Relaxed structures: amorphous SiO2/HfO2 with an oxide layer of 75% B and 25% Mg

Each slab has the added oxide between SiO2 below and HfO2 above. Learned potentials melted, quenched and relaxed it. DFT then relaxed only its middle, for up to 12 steps.

A slab (B6Hf24Mg2O107Si24), relaxed in r2SCAN:
163
Lattice="10.5 0 0 0 10.5 0 0 0 28" pbc="T T F"
O 7.371 4.934 5.09
O 4.651 5.591 5.062
O 1.428 1.684 5.337
O 9.384 2.866 5.332
O 2.756 3.813 5.298
O 6.246 7.569 5.276
O 9.777 0.232 5.601
Si 6.162 5.963 5.579
O 4.251 1.66 5.764
Si 10.389 1.69 5.905
O 6.855 2.518 5.941
Si 8.045 3.649 5.918
Si 3.29 5.213 5.88
O 2.093 6.323 5.893
O 6.211 10.37 5.902
Si 2.782 2.344 5.986
O 8.3 8.687 6.05
O 0.492 8.458 6.24
Si 6.706 8.83 6.222
Si 5.757 1.38 6.377
Si 9.676 9.382 6.485
Si 1.117 7.121 6.931
O 6.214 5.723 7.184
O 8.59 4.231 7.358
O 3.717 4.89 7.411
O 10.267 6.33 7.417
O 10.495 1.789 7.537
O 2.528 2.356 7.604
O 6.161 8.542 7.719
O 5.701 1.542 7.99
O 9.468 9.701 8.056
O 0.676 4.146 8.222
Si 9.78 4.975 8.183
Si 5.046 5.304 8.216
O 2.06 7.514 8.202
Si 1.121 2.605 8.379
O 5.453 3.97 9.06
O 4.263 6.366 9.269
Si 6.538 8.596 9.321
Si 5.418 2.354 9.355
Si 2.746 6.999 9.581
Si 9.396 9.45 9.623
O 9.457 5.464 9.694
O 7.79 9.48 9.817
O 1.008 2.281 9.92
O 5.215 9.238 9.925
O 10.092 8.047 10.023
O 4.133 1.746 10.115
O 6.867 7.187 10.179
O 6.68 2.037 10.318
O 1.509 6.152 10.261
O 10.059 0.135 10.477
Si 10.424 6.513 10.505
O 2.991 8.192 10.664
Si 0.704 1.135 11.009
O 2.113 0.409 11.198
Si 4.351 8.858 11.232
Si 3.545 1.142 11.538
Si 7.208 2.165 11.804
Si 6.593 7.028 11.777
O 8.316 3.371 11.916
O 10.033 6.498 12.065
O 5.138 7.676 12.07
O 4.304 10.245 12.05
O 7.607 0.701 12.33
O 6.747 5.538 12.345
O 0.231 1.865 12.364
O 3.506 2.268 12.621
O 7.552 7.96 12.819
O 6.221 2.975 12.926
Si 7.397 4.199 13.001
O 9.582 9.776 13.408
Hf 9.863 7.808 13.513
B 0.756 2.02 13.615
Si 8.318 0.218 13.704
B 6.943 8.388 14.029
O 1.516 0.98 14.122
Mg 4.515 2.844 14.153
O 1.152 7.964 14.194
O 3.506 8.104 14.278
O 0.365 3.03 14.408
O 8.017 4.304 14.448
O 7.27 9.658 14.5
B 2.296 8.534 14.593
O 8.421 1.452 14.696
B 2.546 0.502 14.814
O 4.178 4.734 14.848
O 6.248 7.623 14.843
O 3.736 1.028 15.092
Hf 4.488 6.611 15.182
O 9.162 7.039 15.162
O 2.186 9.718 15.431
Hf 9.253 3.074 15.525
O 5.225 2.768 16.171
O 9.862 5.009 16.314
B 9.499 6.351 16.272
Mg 7.268 9.291 16.529
O 3.107 6.533 16.634
O 10.225 1.441 16.703
O 5.667 5.878 16.782
O 9.368 9.465 16.878
Hf 0.822 10.228 17.028
Hf 4.409 1.217 17.078
Hf 4.227 4.343 17.06
O 5.449 9.895 17.064
O 2.288 4.025 17.266
O 2.353 1.104 17.395
O 8.467 3.202 17.536
O 9.446 6.845 17.558
O 1.144 8.434 18.042
O 7.332 8.165 18.19
B 4.755 9.462 18.224
Hf 9.495 4.844 18.37
Hf 2.374 6.887 18.439
Hf 9.291 1.611 18.489
O 4.153 2.756 18.462
Hf 6.024 6.695 18.54
O 4.452 8.156 18.462
Hf 2.12 2.671 18.649
Hf 9.223 8.667 18.657
O 4.266 0.015 18.93
O 0.167 3.14 18.916
O 4.161 5.582 18.949
O 8.046 0.074 18.956
O 0.326 0.193 18.965
O 7.644 5.464 19.023
O 0.813 5.686 19.009
O 2.412 1.593 20.632
O 5.907 1.591 20.626
O 9.415 1.594 20.624
O 2.412 6.841 20.628
O 5.91 6.842 20.628
O 9.413 6.845 20.626
O 2.41 4.319 20.822
O 5.907 4.32 20.817
O 9.409 4.322 20.819
O 2.413 9.568 20.82
O 5.909 9.57 20.824
O 9.412 9.574 20.82
Hf 0.663 0.19 21.113
Hf 4.16 0.189 21.117
Hf 7.66 0.188 21.111
Hf 0.659 5.439 21.112
Hf 4.159 5.44 21.113
Hf 7.659 5.439 21.111
Hf 2.41 2.855 22.214
Hf 5.908 2.854 22.207
Hf 9.41 2.853 22.207
Hf 2.41 8.104 22.211
Hf 5.91 8.103 22.212
Hf 9.411 8.106 22.208
O 0.66 1.565 22.583
O 4.161 1.565 22.586
O 7.661 1.564 22.577
O 0.657 4.005 22.637
O 4.16 4.006 22.639
O 7.657 4.004 22.633
O 0.661 6.816 22.58
O 4.16 6.814 22.584
O 7.662 6.815 22.58
O 0.661 9.257 22.638
O 4.159 9.255 22.644
O 7.66 9.255 22.637

A slab (B6Hf24Mg2O107Si24), relaxed in r2SCAN:
163
Lattice="10.5 0 0 0 10.5 0 0 0 29" pbc="T T F"
O 0.847 8.879 5.343
O 0.932 1.259 5.558
O 0.265 6.257 5.67
O 2.784 7.264 5.685
Si 1.23 7.497 6.113
Si 0.783 10.255 6.194
O 1.045 3.868 6.263
O 8.918 4.305 6.332
O 5.348 8.243 6.295
O 4.71 5.647 6.423
Si 4.135 7.156 6.542
Si 10.377 4.962 6.577
Si 1.398 2.364 6.687
O 9.794 10.191 6.79
O 8.168 1.87 6.913
O 2.973 2.084 6.989
O 4.761 0.127 7.079
O 6.418 3.913 7.11
O 2.071 10.156 7.212
Si 7.937 3.423 7.287
O 7.31 9.97 7.295
Si 5.804 9.42 7.363
Si 8.584 0.428 7.537
Si 3.33 0.616 7.619
Si 5.347 4.935 7.738
O 1.03 7.616 7.742
O 0.608 2.029 8.068
O 10.328 5.417 8.139
O 3.703 7.353 8.101
O 4.253 4.157 8.648
O 5.888 6.121 8.761
O 8.192 3.64 8.86
Si 0.256 6.779 8.907
O 5.713 8.797 8.867
O 9.165 0.664 9.059
O 3.46 0.611 9.226
Si 4.938 7.411 9.157
Si 10.474 1.53 9.467
O 9.539 7.692 9.527
O 2.447 2.855 10.106
Si 3.746 3.826 10.128
O 1.257 6.496 10.141
O 1.059 0.66 10.296
Si 2.543 1.257 10.394
O 10.075 2.786 10.386
Si 8.633 3.504 10.413
O 4.771 7.332 10.719
O 5.86 0.404 10.782
O 4.936 2.954 10.81
O 3.362 5.149 10.935
O 8.68 4.972 11.037
Si 9.031 8.202 10.981
O 7.428 8.562 10.96
Si 2.132 6.089 11.444
O 7.756 2.588 11.46
O 9.711 9.564 11.538
Si 4.945 1.53 11.567
Si 6.484 9.674 11.634
O 3.413 1.012 11.742
O 9.391 7.14 12.131
O 2.774 7.413 12.178
Si 4.402 7.627 12.259
O 1.264 5.217 12.446
O 7.703 0.1 12.524
Si 8.745 5.706 12.492
O 5.246 9.049 12.475
B 9.237 10.323 12.552
Si 7.356 1.791 12.79
O 9.909 0.978 12.988
O 5.748 1.736 12.954
O 7.291 5.897 13.085
B 0.502 4.399 13.222
O 4.893 6.66 13.424
O 9.674 4.824 13.48
O 0.819 3.287 13.847
O 7.938 2.33 14.189
O 9.421 9.718 14.234
B 9.936 0.52 14.318
Si 6.282 6.409 14.267
O 6.774 7.841 14.876
O 6.096 5.186 15.279
O 10.168 1.228 15.424
B 7.598 1.739 15.429
Hf 10.112 3.36 15.524
O 7.243 0.436 15.564
O 9.306 7.179 15.694
O 4.657 1.164 15.813
Hf 8.286 8.837 15.75
B 3.424 0.964 15.921
O 2.178 0.788 16.08
O 1.065 4.429 16.175
O 8.751 4.778 16.154
O 7.631 2.533 16.532
B 8.96 6.148 16.593
Hf 6.642 4.516 17.078
Hf 6.178 0.744 17.439
O 7.677 6.439 17.358
O 9.914 9.54 17.441
O 7.348 9.314 17.5
O 10.355 2.645 17.617
O 4.865 9.695 17.622
O 5.465 2.777 17.745
O 5.221 5.953 17.746
O 9.994 6.195 17.717
Hf 0.887 0.589 17.778
Mg 0.685 7.877 18.038
Hf 1.004 4.737 18.085
Mg 6.074 7.823 18.07
O 1.891 9.373 18.288
O 2.04 6.473 18.373
O 2.739 4.073 18.73
O 2.588 1.218 18.766
O 7.733 0.982 18.862
O 7.796 4.272 18.868
Hf 8.967 2.62 19.143
Hf 3.839 5.951 19.137
Hf 8.688 9.54 19.144
Hf 4.064 2.645 19.189
Hf 3.645 9.779 19.151
Hf 8.638 6.237 19.277
O 5.019 0.824 19.642
O 10.235 0.792 19.566
O 4.563 7.883 19.582
O 7.506 7.862 19.556
O 10.24 4.355 19.694
O 10.056 7.894 19.674
O 4.988 4.371 19.806
O 3.744 2.615 21.311
O 8.991 2.613 21.308
O 3.739 6.107 21.313
O 8.988 6.107 21.315
O 3.742 9.606 21.314
O 8.99 9.604 21.313
O 1.016 2.61 21.508
O 6.267 2.608 21.503
O 1.014 6.109 21.517
O 6.265 6.107 21.51
O 1.016 9.606 21.511
O 6.266 9.607 21.508
Hf 5.154 0.858 21.797
Hf 10.404 0.858 21.795
Hf 5.15 4.357 21.796
Hf 10.401 4.358 21.8
Hf 5.151 7.856 21.797
Hf 10.401 7.858 21.803
Hf 2.488 2.609 22.895
Hf 7.738 2.609 22.892
Hf 2.487 6.107 22.9
Hf 7.736 6.106 22.898
Hf 2.487 9.606 22.898
Hf 7.736 9.606 22.896
O 1.341 0.859 23.321
O 3.781 0.86 23.267
O 6.591 0.86 23.321
O 9.03 0.861 23.262
O 1.338 4.356 23.327
O 3.779 4.357 23.27
O 6.589 4.357 23.321
O 9.03 4.357 23.272
O 1.338 7.86 23.331
O 3.778 7.857 23.268
O 6.588 7.858 23.324
O 9.028 7.858 23.273
